Relaxed structures from a DFT study of the aqueous cleavage of the In-O bond of In(OH)2(H2O)-OIn(OH)2(H2O) (a cluster model of In2O3) by water; 3 further explicit waters, hydrolysis

They can include metastable forms and fragments. Learned potentials proposed many of the starting structures.

The reactants' complex (16 H, 2 In and 11 O atoms, singlet), relaxed in B3LYP-D4 in a continuum of water:
29
pbc="F F F"
O 0.074 -2.377 -1.1
In 1.65 -2.233 0.261
O 3.412 -3.195 -0.107
O 0.838 -2.457 2.159
O 1.677 -0.122 0.089
In -0.003 1.131 0.705
O -1.834 2.099 1.15
O -0.106 1.712 -1.492
O 0.033 -0.034 2.679
O -1.422 -0.543 0.011
O 1.362 2.603 1.315
O 0.256 -0.487 -3.011
O -2.656 2.653 -1.303
H -0.24 -3.281 -1.253
H 3.605 -3.142 -1.056
H 1.486 -2.812 2.787
H -1.016 2.074 -1.645
H -1.656 2.894 1.675
H -0.007 0.915 -2.085
H 0.332 -0.997 2.547
H -0.842 -0.075 3.097
H -1.906 -0.919 0.762
H -0.952 -1.317 -0.431
H 2.504 0.268 0.412
H 0.174 -1.251 -2.38
H 0.876 3.375 1.64
H -0.442 -0.621 -3.67
H -2.759 3.608 -1.427
H -2.44 2.529 -0.328

The products' complex (16 H, 2 In and 11 O atoms, singlet), relaxed in B3LYP-D4 in a continuum of water:
29
pbc="F F F"
O -2.841 0.995 -1.161
In -2.199 -0.727 -0.179
O -0.678 -1.624 -1.318
O -3.63 -2.174 0.145
O -1.315 0.098 1.515
In 2.075 0.397 0.076
O 2.658 0.13 2.08
O 1.451 -1.727 0.144
O 0.449 1.737 0.67
O 1.019 0.302 -1.953
O 3.785 1.125 -0.792
O 0.742 -1.552 2.756
O -0.696 2.398 -1.692
H -3.38 0.76 -1.932
H -0.994 -2.352 -1.874
H -4.388 -1.778 0.602
H 1.169 -1.915 1.076
H 2.753 0.99 2.515
H 0.618 -1.846 -0.42
H -0.289 1.12 1.055
H 0.039 2.154 -0.132
H 0.48 1.125 -2.058
H 0.339 -0.432 -1.898
H -0.779 -0.564 1.994
H 1.49 -0.885 2.713
H 3.634 1.237 -1.743
H 0.951 -2.163 3.477
H -1.577 1.921 -1.562
H -0.886 3.253 -2.104
